Cubic CsPN2 from first principles

CsPN2 was derived from RbPN2 (Fd-3m; itself a constructed crystal) by replacing Rb by Cs.

The geometry is from HSE06 (VASP, 520 eV cutoff) under symmetry constraints. Values from r2SCAN (VASP), the machine-learned potential MACE-MPA-0 and SCAN (VASP) follow a separate relaxation.

Computing times, on virtual CPUs of a shared Intel Xeon server
Method | k-points | One run
HSE06 (VASP) | 4×4×4 | not given
r2SCAN (VASP) | 6×6×6 | not given
SCAN (VASP) | 6×6×6 | not given
TASK (GPAW) | 6×6×6 | 78 s on 2 CPUs
PBEsol0 (VASP) | 4×4×4 | not given
HSE06+BSE (VASP) | 9×9×9 | not given
MACE-MPA-0 | n/a | under 1 s on 1 CPU
One run is the wall time to compute the 8-atom cell from scratch, at fixed geometry with those k-points, plus any analysis of its bands, orbitals and charges, which differs between methods. Semilocal runs correct the energies, forces and stresses of HSE06 (VASP) for a coarse k-mesh, and a single run's time leaves them out. The time of a method with +BSE in its name includes its semilocal bands and screening, but not the run whose gap it borrows.

The formation energy's elemental references include orthorhombic P.

The crystal is cubic (Fd-3m). Its primitive cell in POSCAR format:
CsPN2
1.0
0 3.7904 3.7904
3.7904 0 3.7904
3.7904 3.7904 0
N P Cs
4 2 2
Direct
0.125 0.125 0.125
0.625 0.125 0.125
0.125 0.125 0.625
0.125 0.625 0.125
0 0 0
0.25 0.25 0.25
0.75 0.75 0.75
0.5 0.5 0.5

At 0 K, PBEsol in the program Quantum ESPRESSO finds no imaginary vibration at the zone centre.

Property | Method and value
Band gap (eV) | HSE06 gives 4.27, r2SCAN gives 3.11, SCAN gives 3.09
Formation energy (eV/atom) | HSE06 gives −0.445, r2SCAN gives −0.559, MACE-MPA-0 gives −0.357, SCAN gives −0.583
Volume per atom (Å³) | HSE06 gives 13.61, r2SCAN gives 13.77, MACE-MPA-0 gives 14.44, SCAN gives 13.74
Bulk modulus (GPa) | MACE-MPA-0 gives 140
Harmonic-mean electron mass (m_e) | r2SCAN gives 0.394
Shear modulus (GPa) | MACE-MPA-0 gives 120
Debye temperature from elasticity (K) | MACE-MPA-0 gives 626
Highest TO phonon at Γ (cm⁻¹) | MACE-MPA-0 gives 1009

In HSE06 the gap is nearly direct; the valence edge is mainly N p; the conduction edge is mainly P s and N s. Excitons were added by the Bethe-Salpeter equation (HSE06+BSE, in VASP), on r2SCAN bands moved rigidly to the gap of HSE06. The equation's k-mesh and limited bands can put its refractive index 5% off, or 10% near the absorption edge. HSE06's gap is often 1 to 3 eV too narrow in a wide-gap crystal, and about 1 eV in a thin film, which puts the excitons too low by as much, and an index up to 15% too high. In HSE06+BSE, the mean refractive index at 589 nm is 2.24.